Relaxed crystal structures

Sr2SnS3F2 (Pnma), relaxed in r2SCAN:
{"group": "Pnma", "cell": {"a": 5.967, "b": 18.888, "c": 5.975}, "sites": [["Sr", "8d", 0.2469, 0.073, -0.0024], ["Sn", "4c", 0.3431, 0.25, 0.5728], ["S", "4c", 0.251, 0.25, -0.0237], ["S", "8d", 0.2571, 0.6326, -0.0137], ["F", "8d", 0.0008, 0.4997, 0.2525]]}

Ba2SnS3F2 (Pnma), relaxed in r2SCAN:
{"group": "Pnma", "cell": {"a": 6.253, "b": 19.333, "c": 6.361}, "sites": [["Ba", "8d", 0.2469, 0.076, -0.0025], ["Sn", "4c", 0.3427, 0.25, 0.5838], ["S", "4c", 0.2367, 0.25, -0.0415], ["S", "8d", 0.2568, 0.6373, -0.0159], ["F", "8d", 0.0009, 0.4993, 0.2528]]}

Ba2GeS3F2 (Pnma), relaxed in r2SCAN:
{"group": "Pnma", "cell": {"a": 6.119, "b": 18.85, "c": 6.389}, "sites": [["Ba", "8d", 0.2466, 0.0787, -0.0035], ["Ge", "4c", 0.3379, 0.25, 0.5965], ["S", "4c", 0.2163, 0.25, -0.0664], ["S", "8d", 0.255, 0.6458, -0.0197], ["F", "8d", 0.001, 0.4986, 0.2528]]}

Ba2SiSe3F2 (Pnma), relaxed in r2SCAN:
{"group": "Pnma", "cell": {"a": 6.253, "b": 19.16, "c": 6.525}, "sites": [["Ba", "8d", 0.2463, 0.0751, -0.0059], ["Si", "4c", 0.3435, 0.25, 0.6022], ["Se", "4c", 0.2217, 0.25, -0.0608], ["Se", "8d", 0.2552, 0.646, -0.0212], ["F", "8d", 0.0014, 0.4981, 0.2532]]}

Ca2(CO3)I2 (P321), relaxed in r2SCAN:
{"group": "P321", "cell": {"a": 4.813, "c": 9.977}, "sites": [["Ca", "2d", "1/3", "2/3", 0.1507], ["C", "1a", 0, 0, 0], ["O", "3e", 0.2665, 0, 0], ["I", "2d", "1/3", "2/3", 0.6824]]}

Mg2(CO3)I2 (P321), relaxed in r2SCAN:
{"group": "P321", "cell": {"a": 4.506, "c": 9.65}, "sites": [["Mg", "2d", "1/3", "2/3", 0.1334], ["C", "1a", 0, 0, 0], ["O", "3e", 0.2835, 0, 0], ["I", "2d", "1/3", "2/3", 0.6953]]}

Sr2SiS3F2 (Pnma), relaxed in r2SCAN:
{"group": "Pnma", "cell": {"a": 5.81, "b": 17.921, "c": 6.042}, "sites": [["Sr", "8d", 0.2469, 0.0768, -0.0029], ["Si", "4c", 0.3405, 0.25, 0.5958], ["S", "4c", 0.2199, 0.25, -0.0631], ["S", "8d", 0.2546, 0.6451, -0.0225], ["F", "8d", 0.0012, 0.4995, 0.2526]]}
